Relaxed structures: P43212 Cu2S(100) on R-3m RbLaO2(10-14)

2 cells of Cu2S(100) on 3 of RbLaO2(10-14), with [010] along [20-2-1]; the film is strained by +0.5% and −1.9% in the plane and +0.8% along its normal. The learned potential PET-MAD placed the film on the substrate, for up to three pairs of terminations. DFT then relaxed up to 6 Å on each side of the interface, with the rest of the substrate held and the rest of the film rigid, and the same atoms of each slab alone.

The interface (96 Cu, 21 La, 42 O, 21 Rb and 48 S atoms), relaxed in r2SCAN+rVV10:
228
Lattice="0 7.7844 0 -11.1671 0 0 0 0 56" pbc="T T F"
Rb -11.164 4.903 6.546
Rb -7.441 4.903 6.546
Rb -3.719 4.903 6.546
O -9.307 7.276 6.748
O -5.585 7.276 6.748
O -1.862 7.276 6.748
La -7.446 0.943 6.863
La -3.724 0.943 6.863
La -0.002 0.943 6.863
O -9.306 2.611 7.046
O -5.584 2.611 7.046
O -1.861 2.611 7.046
O -11.164 1.218 9.188
O -7.442 1.218 9.188
O -3.72 1.218 9.188
La -9.309 2.841 9.414
La -5.586 2.841 9.414
La -1.864 2.841 9.414
Rb -9.303 6.656 9.482
Rb -5.58 6.656 9.482
Rb -1.858 6.656 9.482
O -7.444 4.396 9.693
O -3.722 4.396 9.693
O 0 4.396 9.693
O -9.306 2.97 11.905
O -5.583 2.97 11.905
O -1.861 2.97 11.905
Rb -7.445 0.664 12.143
Rb -3.722 0.664 12.143
Rb 0 0.664 12.143
La -7.445 4.557 12.143
La -3.722 4.557 12.143
La 0 4.557 12.143
O -9.306 6.144 12.381
O -5.583 6.144 12.381
O -1.861 6.144 12.381
O -7.445 4.75 14.593
O -3.722 4.75 14.593
O 0 4.75 14.593
Rb -9.306 2.445 14.831
Rb -5.583 2.445 14.831
Rb -1.861 2.445 14.831
La -9.306 6.337 14.831
La -5.583 6.337 14.831
La -1.861 6.337 14.831
O -7.445 0.139 15.069
O -3.722 0.139 15.069
O 0 0.139 15.069
O -9.306 6.53 17.281
O -5.583 6.53 17.281
O -1.861 6.53 17.281
La -7.445 0.332 17.519
La -3.722 0.332 17.519
La 0 0.332 17.519
Rb -7.445 4.224 17.519
Rb -3.722 4.224 17.519
Rb 0 4.224 17.519
O -9.306 1.919 17.756
O -5.583 1.919 17.756
O -1.861 1.919 17.756
O -11.161 0.543 19.944
O -7.451 0.539 19.947
O -3.717 0.531 19.966
La -9.283 2.103 20.2
La -1.883 2.11 20.201
Rb -9.225 6.03 20.243
La -5.576 2.055 20.252
Rb -5.576 6.032 20.28
Rb -1.918 6.031 20.264
O -7.429 3.713 20.547
O 0.001 3.74 20.461
O -3.743 3.703 20.572
O -1.857 2.33 22.555
O -9.312 2.356 22.58
O -5.601 2.282 22.655
Rb -11 7.781 22.705
La -0.027 3.825 22.808
La -7.385 3.853 22.878
La -3.768 3.86 22.943
O -5.588 5.327 22.963
O -1.888 5.445 23.123
O -9.327 5.471 23.133
Rb -3.635 0.048 23.3
Rb -7.233 0.091 23.646
Cu -9.258 5.607 24.934
Cu -1.782 5.666 25.049
S -0.761 7.767 25.547
S -0.616 3.603 25.696
Cu -10.504 1.722 26.221
Cu -2.038 1.773 26.156
S -4.265 1.959 26.228
S -3.778 5.825 26.375
S -8.336 1.751 26.7
S -8.249 5.678 26.831
Cu -10.217 6.988 26.803
Cu -10.102 4.299 27.057
Cu -4.791 3.925 27.193
Cu -2.213 4.077 27.195
Cu -1.99 7.147 27.347
Cu -4.454 7.763 27.417
Cu -7.547 3.6 27.669
Cu -7.647 7.681 27.787
Cu -3.554 2.172 28.433
Cu -1.198 1.584 28.488
Cu -3.491 5.612 28.632
Cu -0.685 5.418 28.686
Cu -9.189 1.896 28.818
Cu -9.292 5.95 28.926
S -0.067 7.483 28.934
S -11.112 3.358 29.01
S -5.886 4.135 29.145
S -5.839 0.202 29.164
Cu -2.886 0.082 29.636
Cu -6.82 2.173 29.704
Cu -6.866 6.099 29.73
Cu -2.145 3.858 29.895
Cu -10.578 0.535 30.819
Cu -10.578 4.427 30.819
S -3.064 1.99 30.851
S -3.064 5.882 30.851
S -8.64 1.724 31.093
Cu -4.953 3.248 31.131
S -8.64 5.617 31.093
Cu -4.953 7.14 31.131
Cu -7.636 3.669 31.719
Cu -7.636 7.561 31.719
Cu -1.283 1.733 32.251
Cu -1.283 5.625 32.251
Cu -3.883 1.231 32.82
Cu -3.883 5.123 32.82
S -0.235 3.677 32.851
S -0.235 7.569 32.851
S -5.826 0.051 33.097
Cu -9.509 2.43 33.128
S -5.826 3.943 33.097
Cu -9.509 6.322 33.128
Cu -6.824 1.998 33.728
Cu -6.824 5.89 33.728
Cu -2.011 0.044 34.258
Cu -2.011 3.936 34.258
Cu -10.578 0.535 34.819
Cu -10.578 4.427 34.819
S -3.064 1.99 34.851
S -3.064 5.882 34.851
S -8.64 1.724 35.094
Cu -4.953 3.248 35.131
S -8.64 5.617 35.094
Cu -4.953 7.14 35.131
Cu -7.636 3.669 35.719
Cu -7.636 7.561 35.719
Cu -1.283 1.733 36.252
Cu -1.283 5.625 36.252
Cu -3.883 1.231 36.821
Cu -3.883 5.123 36.821
S -0.235 3.677 36.852
S -0.235 7.569 36.852
S -5.826 0.051 37.097
Cu -9.509 2.43 37.129
S -5.826 3.943 37.097
Cu -9.509 6.322 37.129
Cu -6.824 1.998 37.729
Cu -6.824 5.89 37.729
Cu -2.011 0.044 38.258
Cu -2.011 3.936 38.258
Cu -10.578 0.535 38.82
Cu -10.578 4.427 38.82
S -3.064 1.99 38.852
S -3.064 5.882 38.852
S -8.64 1.724 39.094
Cu -4.953 3.248 39.132
S -8.64 5.617 39.094
Cu -4.953 7.14 39.132
Cu -7.636 3.669 39.72
Cu -7.636 7.561 39.72
Cu -1.283 1.733 40.252
Cu -1.283 5.625 40.252
Cu -3.883 1.231 40.821
Cu -3.883 5.123 40.821
S -0.235 3.677 40.852
S -0.235 7.569 40.852
S -5.826 0.051 41.098
Cu -9.509 2.43 41.129
S -5.826 3.943 41.098
Cu -9.509 6.322 41.129
Cu -6.824 1.998 41.73
Cu -6.824 5.89 41.73
Cu -2.011 0.044 42.259
Cu -2.011 3.936 42.259
Cu -10.578 0.535 42.82
Cu -10.578 4.427 42.82
S -3.064 1.99 42.852
S -3.064 5.882 42.852
S -8.64 1.724 43.095
Cu -4.953 3.248 43.132
S -8.64 5.617 43.095
Cu -4.953 7.14 43.132
Cu -7.516 3.647 43.605
Cu -7.516 7.539 43.605
Cu -1.1 2.216 44.05
Cu -1.1 6.108 44.05
Cu -3.788 1.235 44.834
Cu -3.788 5.128 44.834
Cu -9.53 2.733 44.883
Cu -9.53 6.625 44.883
S -0.276 0.262 44.958
S -0.276 4.154 44.958
S -5.937 0.344 45.095
S -5.937 4.236 45.095
Cu -7.011 2.321 45.941
Cu -7.011 6.213 45.941
Cu -2.121 3.526 46.095
Cu -2.121 7.418 46.095
Cu -4.621 3.016 46.439
Cu -4.621 6.908 46.439
Cu -9.886 0.746 46.492
Cu -9.886 4.638 46.492
S -2.868 1.618 46.959
S -2.868 5.51 46.959
S -8.925 2.639 47.148
S -8.925 6.531 47.148
Cu -7.78 0.792 47.895
Cu -7.78 4.685 47.895
Cu -4.609 1.063 48.126
Cu -4.609 4.955 48.126
Cu -6.296 2.8 48.538
Cu -6.296 6.692 48.538
S -6.23 0.826 49.531
S -6.23 4.718 49.531

The strained slab of P43212 Cu2S(100) alone (96 Cu and 48 S atoms), relaxed in r2SCAN+rVV10:
144
Lattice="0 7.7844 0 -11.1671 0 0 0 0 38.4" pbc="T T F"
S -0.257 0.117 7.014
S -0.119 3.656 6.956
Cu -10.857 5.79 7.485
Cu -1.589 1.922 7.74
Cu -1.884 4.662 7.796
Cu -10.21 1.768 7.905
S -3.688 5.821 8.307
S -3.713 2.011 8.47
Cu -1.784 7.16 8.474
S -8.183 1.853 8.746
S -8.506 5.769 8.659
Cu -9.975 3.974 9.025
Cu -10.151 7.411 9.214
Cu -4.57 3.952 9.291
Cu -4.094 7.746 9.386
Cu -7.59 3.787 9.704
Cu -7.661 7.635 9.724
Cu -2.238 3.178 9.818
Cu -0.673 5.347 9.913
Cu -0.62 1.31 10.019
Cu -3.134 5.624 10.49
Cu -9.248 1.789 10.736
Cu -4.21 1.969 10.818
Cu -9.144 5.699 10.803
S -0.181 3.356 10.877
S -5.763 0.138 10.969
S -5.86 4.139 11.084
S -0.351 7.215 11.106
Cu -2.451 0.165 11.626
Cu -6.788 2.12 11.586
Cu -6.821 6.097 11.672
Cu -1.991 4.029 12.181
Cu -10.57 0.587 12.725
Cu -10.57 4.479 12.725
S -3.057 2.042 12.757
S -3.057 5.934 12.757
S -8.633 1.776 12.999
Cu -4.946 3.3 13.037
S -8.633 5.669 12.999
Cu -4.946 7.192 13.037
Cu -7.629 3.721 13.625
Cu -7.629 7.613 13.625
Cu -1.276 1.785 14.157
Cu -1.276 5.677 14.157
Cu -3.876 1.283 14.726
Cu -3.876 5.175 14.726
S -0.228 3.729 14.757
S -0.228 7.621 14.757
S -5.819 0.103 15.003
Cu -9.502 2.482 15.034
S -5.819 3.995 15.003
Cu -9.502 6.375 15.034
Cu -6.817 2.05 15.635
Cu -6.817 5.942 15.635
Cu -2.004 0.096 16.164
Cu -2.004 3.988 16.164
Cu -10.57 0.587 16.726
Cu -10.57 4.479 16.726
S -3.057 2.042 16.758
S -3.057 5.934 16.758
S -8.633 1.776 17
Cu -4.946 3.3 17.038
S -8.633 5.669 17
Cu -4.946 7.192 17.038
Cu -7.629 3.721 17.626
Cu -7.629 7.613 17.626
Cu -1.276 1.785 18.158
Cu -1.276 5.677 18.158
Cu -3.876 1.283 18.727
Cu -3.876 5.175 18.727
S -0.228 3.729 18.758
S -0.228 7.621 18.758
S -5.819 0.103 19.003
Cu -9.502 2.482 19.035
S -5.819 3.995 19.003
Cu -9.502 6.375 19.035
Cu -6.817 2.05 19.635
Cu -6.817 5.942 19.635
Cu -2.004 0.096 20.165
Cu -2.004 3.988 20.165
Cu -10.57 0.587 20.726
Cu -10.57 4.479 20.726
S -3.057 2.042 20.758
S -3.057 5.934 20.758
S -8.633 1.776 21.001
Cu -4.946 3.3 21.038
S -8.633 5.669 21.001
Cu -4.946 7.192 21.038
Cu -7.629 3.721 21.626
Cu -7.629 7.613 21.626
Cu -1.276 1.785 22.159
Cu -1.276 5.677 22.159
Cu -3.876 1.283 22.728
Cu -3.876 5.175 22.728
S -0.228 3.729 22.759
S -0.228 7.621 22.759
S -5.819 0.103 23.004
Cu -9.502 2.482 23.035
S -5.819 3.995 23.004
Cu -9.502 6.375 23.035
Cu -6.817 2.05 23.636
Cu -6.817 5.942 23.636
Cu -2.004 0.096 24.165
Cu -2.004 3.988 24.165
Cu -10.57 0.587 24.727
Cu -10.57 4.479 24.727
S -3.057 2.042 24.759
S -3.057 5.934 24.759
S -8.633 1.776 25.001
Cu -4.946 3.3 25.039
S -8.633 5.669 25.001
Cu -4.946 7.192 25.039
Cu -7.509 3.699 25.511
Cu -7.509 7.591 25.511
Cu -1.093 2.268 25.957
Cu -1.093 6.16 25.957
Cu -3.781 1.288 26.741
Cu -3.781 5.18 26.741
Cu -9.523 2.785 26.79
Cu -9.523 6.678 26.79
S -0.269 0.314 26.864
S -0.269 4.207 26.864
S -5.93 0.396 27.001
S -5.93 4.288 27.001
Cu -7.004 2.373 27.848
Cu -7.004 6.265 27.848
Cu -2.114 3.578 28.001
Cu -2.114 7.471 28.001
Cu -4.614 3.068 28.346
Cu -4.614 6.96 28.346
Cu -9.879 0.798 28.398
Cu -9.879 4.691 28.398
S -2.861 1.67 28.866
S -2.861 5.562 28.866
S -8.918 2.691 29.054
S -8.918 6.583 29.054
Cu -7.773 0.845 29.801
Cu -7.773 4.737 29.801
Cu -4.602 1.115 30.032
Cu -4.602 5.008 30.032
Cu -6.289 2.852 30.444
Cu -6.289 6.745 30.444
S -6.223 0.878 31.437
S -6.223 4.77 31.437
